Tetragonal Ti2SiBiTe2 from first principles

This crystal was derived from Ti2SiAsTe2 (P-4m2; itself a constructed crystal) by replacing As by Bi.

Method
Structure relaxed by r2SCAN+D3(BJ) in our DFT code. Relaxed separately: the hybrid HSE06+D3(BJ) (our DFT code), rVV10 (our DFT code) and optB88-vdW (VASP).

Computing times, on virtual CPUs of a shared AMD EPYC server
Method | k-points | One run
r2SCAN+D3(BJ) (our DFT code) | 11×11×4 | 62 s on 1 CPU
r2SCAN+D3(BJ) (VASP) | 11×11×4 | not given
rVV10 (our DFT code) | 11×11×4 | 41 s on 1 CPU
optB88-vdW (VASP) | 11×11×4 | not given
r2SCAN+rVV10 (VASP) | 11×11×4 | not given
HSE06+D3(BJ) (our DFT code) | 9×9×3 | 55 s on 4 CPUs
One run is the wall time to compute the 6-atom cell from scratch, at fixed geometry with those k-points, plus any analysis of its bands, orbitals and charges, which differs between methods.

The cell's proportions changed by 30% as it relaxed. HSE06+D3(BJ) (our DFT code): In tests on layered crystals, this functional made a layer's own lattice about 1% too small, and put the layers about 3% too close. HSE06+D3(BJ) tends to make a metal's bands too wide and its moments too large, so a GGA is often nearer to measurement. The density of states is a broadened average over interpolated bands, and can be 20% or more from the value at the Fermi level itself.

Structure
{"space_group": "P-4m2 (No. 115)", "abc_angstrom": [3.943, 3.943, 8.157], "angles": [90, 90, 90], "sites": [["Si", "1a", 0, 0, 0], ["Ti", "2g", 0, 0.5, 0.2565], ["Bi", "1b", 0.5, 0.5, 0], ["Te", "2g", 0.5, 0, 0.3768]]}

Properties
Property | r2SCAN+D3(BJ) | HSE06+D3(BJ) | rVV10 | optB88-vdW
Formation energy (eV/atom) | −0.393 | −0.492 | −0.227 | −0.305
Volume per atom (Å³) | 21.13 | 19.83 | 22.43 | 22.02
Bulk modulus (GPa) | 90 | 106 | 77 | n/a
Density of states at E_F (states/eV per atom) | 0.44 | 0.29 | 0.57 | 0.55
Shear modulus (GPa) | 45 | 52 | 35 | n/a
Highest phonon at Γ (cm⁻¹) | n/a | 310 | 252 | n/a

It has no band gap in r2SCAN+D3(BJ), and the states at the Fermi level are mainly Ti d. It has none in HSE06+D3(BJ) either.

Stability
At 0 K, rVV10 finds no imaginary vibration at the zone centre.